Relaxed structures from a DFT study of CH2C(O)CHC(CH2)O adsorbed on Mo(111)

They can include metastable forms and reference structures, such as a clean host or a free molecule. Learned potentials proposed many of the starting structures, and made any amorphous part.

A slab (C5H5Mo84O2), relaxed in rev-vdW-DF2 with the first 42 atoms held:
96
Lattice="11.7814 0 0 -5.8907 10.203 0 0 0 25" pbc="T T F"
Mo 9.257 0.486 6
Mo 1.683 1.943 6
Mo 5.891 3.401 6
Mo -1.683 4.859 6
Mo 2.525 6.316 6
Mo 6.732 7.774 6
Mo -0.841 9.231 6
Mo 6.732 0.972 6.909
Mo -0.841 2.429 6.909
Mo 3.366 3.887 6.909
Mo 7.574 5.344 6.909
Mo 0 6.802 6.909
Mo 4.208 8.26 6.909
Mo -3.366 9.717 6.909
Mo 0 0 7.818
Mo 4.208 1.458 7.818
Mo 8.415 2.915 7.818
Mo 0.842 4.373 7.818
Mo 5.049 5.83 7.818
Mo -2.525 7.288 7.818
Mo 1.683 8.745 7.818
Mo 9.257 0.486 8.727
Mo 1.683 1.943 8.727
Mo 5.891 3.401 8.727
Mo -1.683 4.859 8.727
Mo 2.525 6.316 8.727
Mo 6.732 7.774 8.727
Mo -0.841 9.231 8.727
Mo 6.732 0.972 9.636
Mo -0.841 2.429 9.636
Mo 3.366 3.887 9.636
Mo 7.574 5.344 9.636
Mo 0 6.802 9.636
Mo 4.208 8.26 9.636
Mo -3.366 9.717 9.636
Mo 0 0 10.545
Mo 4.208 1.458 10.545
Mo 8.415 2.915 10.545
Mo 0.842 4.373 10.545
Mo 5.049 5.83 10.545
Mo -2.525 7.288 10.545
Mo 1.683 8.745 10.545
Mo 9.259 0.484 11.471
Mo 1.677 1.94 11.469
Mo 5.896 3.408 11.464
Mo -1.682 4.859 11.463
Mo 2.526 6.312 11.466
Mo 6.734 7.779 11.473
Mo -0.845 9.23 11.458
Mo 0.004 6.793 12.345
Mo 6.73 0.972 12.393
Mo -0.837 2.417 12.387
Mo 3.364 3.883 12.388
Mo 7.58 5.356 12.403
Mo 4.2 8.261 12.403
Mo -3.379 9.716 12.383
Mo 4.188 1.454 13.265
Mo 8.402 2.911 13.3
Mo 0.84 4.38 13.3
Mo 5.05 5.835 13.308
Mo -2.516 7.297 13.303
Mo 1.666 8.73 13.285
Mo -5.881 10.195 13.318
Mo -0.842 9.244 14.148
Mo 5.874 3.408 14.242
Mo -1.695 4.848 14.216
Mo 2.51 6.35 14.246
Mo 9.223 0.451 14.272
Mo 1.71 1.936 14.273
Mo 6.754 7.781 14.273
Mo 6.707 0.991 15.027
Mo -0.845 2.425 15.005
Mo 3.357 3.908 15.022
Mo 7.606 5.372 15.036
Mo -0.011 6.787 15.03
Mo 4.193 8.255 15.047
Mo -3.357 9.688 15.119
Mo 8.42 2.918 15.738
Mo 5.056 5.827 15.745
Mo 11.714 0.018 15.763
Mo 4.223 1.576 15.815
Mo 0.832 4.307 15.754
Mo -2.442 7.285 15.838
Mo 1.613 8.763 15.88
O -0.671 6.877 17.086
O -2.617 8.993 17.096
C 0.158 7.85 17.574
C -1.587 9.743 17.552
C -0.25 9.207 17.68
H 1.823 6.479 17.829
C 1.524 7.529 17.826
C 4.008 0.862 17.955
H 2.958 1.096 18.164
H 0.42 9.848 18.261
H 2.069 8.17 18.529
H 4.75 1.396 18.557

A slab (C5H5Mo84O2), relaxed in rev-vdW-DF2 with the first 42 atoms held:
96
Lattice="11.7814 0 0 -5.8907 10.203 0 0 0 25" pbc="T T F"
Mo 9.257 0.486 6
Mo 1.683 1.943 6
Mo 5.891 3.401 6
Mo -1.683 4.859 6
Mo 2.525 6.316 6
Mo 6.732 7.774 6
Mo -0.841 9.231 6
Mo 6.732 0.972 6.909
Mo -0.841 2.429 6.909
Mo 3.366 3.887 6.909
Mo 7.574 5.344 6.909
Mo 0 6.802 6.909
Mo 4.208 8.26 6.909
Mo -3.366 9.717 6.909
Mo 0 0 7.818
Mo 4.208 1.458 7.818
Mo 8.415 2.915 7.818
Mo 0.842 4.373 7.818
Mo 5.049 5.83 7.818
Mo -2.525 7.288 7.818
Mo 1.683 8.745 7.818
Mo 9.257 0.486 8.727
Mo 1.683 1.943 8.727
Mo 5.891 3.401 8.727
Mo -1.683 4.859 8.727
Mo 2.525 6.316 8.727
Mo 6.732 7.774 8.727
Mo -0.841 9.231 8.727
Mo 6.732 0.972 9.636
Mo -0.841 2.429 9.636
Mo 3.366 3.887 9.636
Mo 7.574 5.344 9.636
Mo 0 6.802 9.636
Mo 4.208 8.26 9.636
Mo -3.366 9.717 9.636
Mo 0 0 10.545
Mo 4.208 1.458 10.545
Mo 8.415 2.915 10.545
Mo 0.842 4.373 10.545
Mo 5.049 5.83 10.545
Mo -2.525 7.288 10.545
Mo 1.683 8.745 10.545
Mo 9.262 0.492 11.464
Mo 1.684 1.943 11.463
Mo 5.892 3.397 11.466
Mo -1.682 4.863 11.473
Mo 2.52 6.315 11.458
Mo 6.735 7.772 11.471
Mo -0.847 9.228 11.469
Mo 3.37 3.878 12.344
Mo 6.73 0.968 12.388
Mo -0.836 2.441 12.403
Mo 7.566 5.346 12.404
Mo -0.013 6.801 12.382
Mo 4.205 8.26 12.393
Mo -3.362 9.705 12.387
Mo 4.206 1.464 13.3
Mo 8.416 2.919 13.308
Mo 0.85 4.382 13.303
Mo 5.032 5.815 13.285
Mo -2.515 7.28 13.318
Mo 1.664 8.742 13.265
Mo 5.877 10.199 13.299
Mo 2.524 6.329 14.148
Mo 9.239 0.493 14.243
Mo 1.671 1.933 14.216
Mo 5.877 3.435 14.246
Mo -1.661 4.866 14.274
Mo 6.699 7.739 14.273
Mo -0.815 9.224 14.273
Mo 6.723 0.992 15.021
Mo -0.809 2.457 15.036
Mo 3.355 3.872 15.03
Mo 7.558 5.339 15.048
Mo 4.182 8.278 15.026
Mo -3.37 9.713 15.005
Mo 0.009 6.773 15.119
Mo 0.004 0.002 15.738
Mo 8.422 2.911 15.745
Mo 4.198 1.392 15.754
Mo 0.924 4.37 15.838
Mo -2.592 7.305 15.763
Mo 1.697 8.863 15.815
Mo 4.979 5.848 15.88
O 2.695 3.959 17.086
O 0.751 6.078 17.096
C 3.526 4.933 17.573
C 1.781 6.828 17.553
C 3.118 6.29 17.678
H 5.193 3.564 17.824
C 4.893 4.613 17.823
C 1.489 8.15 17.957
H 0.44 8.386 18.169
H 3.791 6.931 18.254
H 5.436 5.252 18.53
H 2.235 8.681 18.557

A slab (C5H5Mo84O2), relaxed in rev-vdW-DF2 with the first 42 atoms held:
96
Lattice="11.7814 0 0 -5.8907 10.203 0 0 0 25" pbc="T T F"
Mo 9.257 0.486 6
Mo 1.683 1.943 6
Mo 5.891 3.401 6
Mo -1.683 4.859 6
Mo 2.525 6.316 6
Mo 6.732 7.774 6
Mo -0.841 9.231 6
Mo 6.732 0.972 6.909
Mo -0.841 2.429 6.909
Mo 3.366 3.887 6.909
Mo 7.574 5.344 6.909
Mo 0 6.802 6.909
Mo 4.208 8.26 6.909
Mo -3.366 9.717 6.909
Mo 0 0 7.818
Mo 4.208 1.458 7.818
Mo 8.415 2.915 7.818
Mo 0.842 4.373 7.818
Mo 5.049 5.83 7.818
Mo -2.525 7.288 7.818
Mo 1.683 8.745 7.818
Mo 9.257 0.486 8.727
Mo 1.683 1.943 8.727
Mo 5.891 3.401 8.727
Mo -1.683 4.859 8.727
Mo 2.525 6.316 8.727
Mo 6.732 7.774 8.727
Mo -0.841 9.231 8.727
Mo 6.732 0.972 9.636
Mo -0.841 2.429 9.636
Mo 3.366 3.887 9.636
Mo 7.574 5.344 9.636
Mo 0 6.802 9.636
Mo 4.208 8.26 9.636
Mo -3.366 9.717 9.636
Mo 0 0 10.545
Mo 4.208 1.458 10.545
Mo 8.415 2.915 10.545
Mo 0.842 4.373 10.545
Mo 5.049 5.83 10.545
Mo -2.525 7.288 10.545
Mo 1.683 8.745 10.545
Mo 9.257 0.481 11.471
Mo 1.685 1.944 11.47
Mo 5.882 3.405 11.473
Mo -1.685 4.858 11.459
Mo 2.529 6.322 11.471
Mo 6.726 7.768 11.469
Mo -0.831 9.234 11.471
Mo 7.571 5.339 12.34
Mo 0.001 6.799 12.34
Mo 6.739 0.966 12.406
Mo -0.841 2.423 12.382
Mo 3.369 3.89 12.409
Mo 4.198 8.246 12.403
Mo -3.369 9.71 12.394
Mo 4.208 1.463 13.312
Mo 8.403 2.93 13.27
Mo 0.831 4.393 13.27
Mo 5.059 5.818 13.332
Mo -2.522 7.264 13.26
Mo 1.667 8.733 13.327
Mo 5.884 10.2 13.298
Mo 1.681 1.98 14.25
Mo -1.682 4.837 14.155
Mo 6.744 7.771 14.232
Mo -0.873 9.215 14.226
Mo 9.217 0.49 14.255
Mo 5.921 3.388 14.252
Mo 2.511 6.28 14.256
Mo -0.85 2.428 14.994
Mo 4.19 8.239 15.036
Mo -3.375 9.708 15.015
Mo 6.747 0.968 15.054
Mo 3.348 3.897 15.058
Mo 7.558 5.354 15.084
Mo -0.013 6.819 15.081
Mo 4.196 1.447 15.743
Mo 5.875 10.187 15.731
Mo 5.067 5.84 15.811
Mo -2.529 7.256 15.781
Mo 1.651 8.727 15.807
Mo 8.503 2.937 15.859
Mo 0.749 4.345 15.858
C 7.176 5.615 17.421
C 0.13 7.257 17.422
O 8.815 3.89 17.602
O -0.089 4.89 17.603
C 8.573 5.195 17.55
C -0.709 6.063 17.552
C -2.158 6.206 17.727
H 6.985 6.645 17.758
H -0.357 8.185 17.756
H 6.483 4.877 17.863
H 1.129 7.106 17.868
H -2.466 7.092 18.308

A slab (C5H5Mo84O2), relaxed in rev-vdW-DF2 with the first 42 atoms held:
96
Lattice="11.7814 0 0 -5.8907 10.203 0 0 0 25" pbc="T T F"
Mo 9.257 0.486 6
Mo 1.683 1.943 6
Mo 5.891 3.401 6
Mo -1.683 4.859 6
Mo 2.525 6.316 6
Mo 6.732 7.774 6
Mo -0.841 9.231 6
Mo 6.732 0.972 6.909
Mo -0.841 2.429 6.909
Mo 3.366 3.887 6.909
Mo 7.574 5.344 6.909
Mo 0 6.802 6.909
Mo 4.208 8.26 6.909
Mo -3.366 9.717 6.909
Mo 0 0 7.818
Mo 4.208 1.458 7.818
Mo 8.415 2.915 7.818
Mo 0.842 4.373 7.818
Mo 5.049 5.83 7.818
Mo -2.525 7.288 7.818
Mo 1.683 8.745 7.818
Mo 9.257 0.486 8.727
Mo 1.683 1.943 8.727
Mo 5.891 3.401 8.727
Mo -1.683 4.859 8.727
Mo 2.525 6.316 8.727
Mo 6.732 7.774 8.727
Mo -0.841 9.231 8.727
Mo 6.732 0.972 9.636
Mo -0.841 2.429 9.636
Mo 3.366 3.887 9.636
Mo 7.574 5.344 9.636
Mo 0 6.802 9.636
Mo 4.208 8.26 9.636
Mo -3.366 9.717 9.636
Mo 0 0 10.545
Mo 4.208 1.458 10.545
Mo 8.415 2.915 10.545
Mo 0.842 4.373 10.545
Mo 5.049 5.83 10.545
Mo -2.525 7.288 10.545
Mo 1.683 8.745 10.545
Mo 9.266 0.482 11.467
Mo 1.677 1.939 11.477
Mo 5.882 3.401 11.467
Mo -1.679 4.859 11.46
Mo 2.521 6.32 11.467
Mo 6.733 7.776 11.468
Mo -0.839 9.237 11.472
Mo -0.003 6.805 12.35
Mo 6.73 0.97 12.399
Mo -0.84 2.427 12.355
Mo 3.355 3.884 12.398
Mo 7.572 5.336 12.38
Mo 4.213 8.269 12.387
Mo -3.37 9.708 12.414
Mo 0 0.014 13.321
Mo 4.195 1.451 13.318
Mo 8.431 2.91 13.258
Mo 0.813 4.36 13.297
Mo 5.05 5.826 13.294
Mo -2.513 7.284 13.285
Mo 1.666 8.747 13.306
Mo 9.228 0.516 14.227
Mo 5.898 3.379 14.242
Mo -1.701 4.848 14.155
Mo 2.532 6.312 14.209
Mo 1.667 1.961 14.255
Mo 6.76 7.781 14.254
Mo -0.885 9.206 14.259
Mo 6.732 0.98 15.036
Mo 3.336 3.899 15.027
Mo 7.571 5.326 14.995
Mo 0.003 6.796 15.044
Mo 4.213 8.268 15.011
Mo -0.868 2.382 15.123
Mo -3.385 9.686 15.065
Mo 4.197 1.465 15.749
Mo 5.041 5.833 15.734
Mo 1.724 8.777 15.748
Mo 0.801 4.504 15.824
Mo 5.867 10.187 15.811
Mo 8.371 2.963 15.878
Mo -2.533 7.138 15.869
C -0.786 1.634 17.381
C 0.487 6.314 17.431
C -1.395 2.96 17.507
O -1.886 6.122 17.513
C -0.714 5.516 17.604
H 10.316 0.842 17.741
O 9.065 3.056 17.724
C -0.49 4.094 17.684
H 0.369 7.378 17.691
H 0.227 1.582 17.82
H 1.428 5.909 17.834
H 0.451 3.822 18.195

A slab (C5H5Mo84O2), relaxed in rev-vdW-DF2 with the first 42 atoms held:
96
Lattice="11.7814 0 0 -5.8907 10.203 0 0 0 25" pbc="T T F"
Mo 9.257 0.486 6
Mo 1.683 1.943 6
Mo 5.891 3.401 6
Mo -1.683 4.859 6
Mo 2.525 6.316 6
Mo 6.732 7.774 6
Mo -0.841 9.231 6
Mo 6.732 0.972 6.909
Mo -0.841 2.429 6.909
Mo 3.366 3.887 6.909
Mo 7.574 5.344 6.909
Mo 0 6.802 6.909
Mo 4.208 8.26 6.909
Mo -3.366 9.717 6.909
Mo 0 0 7.818
Mo 4.208 1.458 7.818
Mo 8.415 2.915 7.818
Mo 0.842 4.373 7.818
Mo 5.049 5.83 7.818
Mo -2.525 7.288 7.818
Mo 1.683 8.745 7.818
Mo 9.257 0.486 8.727
Mo 1.683 1.943 8.727
Mo 5.891 3.401 8.727
Mo -1.683 4.859 8.727
Mo 2.525 6.316 8.727
Mo 6.732 7.774 8.727
Mo -0.841 9.231 8.727
Mo 6.732 0.972 9.636
Mo -0.841 2.429 9.636
Mo 3.366 3.887 9.636
Mo 7.574 5.344 9.636
Mo 0 6.802 9.636
Mo 4.208 8.26 9.636
Mo -3.366 9.717 9.636
Mo 0 0 10.545
Mo 4.208 1.458 10.545
Mo 8.415 2.915 10.545
Mo 0.842 4.373 10.545
Mo 5.049 5.83 10.545
Mo -2.525 7.288 10.545
Mo 1.683 8.745 10.545
Mo 9.264 0.492 11.466
Mo 1.687 1.938 11.467
Mo 5.887 3.399 11.47
Mo -1.682 4.859 11.472
Mo 2.519 6.313 11.458
Mo 6.733 7.772 11.473
Mo -0.848 9.231 11.467
Mo 4.202 8.256 12.339
Mo 6.725 0.965 12.395
Mo -0.839 2.42 12.397
Mo 3.374 3.88 12.354
Mo 7.568 5.339 12.405
Mo -0.008 6.8 12.4
Mo -3.366 9.708 12.392
Mo 4.205 1.469 13.312
Mo 8.409 2.916 13.309
Mo 0.84 4.363 13.295
Mo 5.024 5.838 13.292
Mo -2.505 7.274 13.318
Mo 1.688 8.744 13.262
Mo 5.868 10.185 13.308
Mo 2.507 6.326 14.121
Mo 9.222 0.467 14.224
Mo 1.673 1.93 14.235
Mo 6.727 7.743 14.239
Mo 5.867 3.442 14.278
Mo -1.669 4.848 14.256
Mo -0.805 9.219 14.262
Mo 6.721 0.957 15.027
Mo -0.834 2.404 15.035
Mo 7.564 5.352 15.044
Mo -3.389 9.706 15.013
Mo 3.343 3.887 15.087
Mo 0.031 6.806 15.094
Mo 4.184 8.306 15.097
Mo 8.403 2.913 15.741
Mo 4.208 1.389 15.754
Mo 0.864 4.33 15.786
Mo 4.976 5.858 15.796
Mo -2.544 7.295 15.759
Mo 5.887 10.198 15.794
Mo 1.644 8.787 15.899
O 1.258 5.941 17.154
C 4.665 8.793 17.341
C 2.724 4.148 17.448
C 2.51 5.588 17.448
C 3.447 7.98 17.432
C 3.596 6.515 17.593
O 2.282 8.591 17.746
H 5.559 8.3 17.755
H 4.492 9.803 17.767
H 1.886 3.563 17.873
H 3.672 3.792 17.871
H 4.36 6.197 18.324
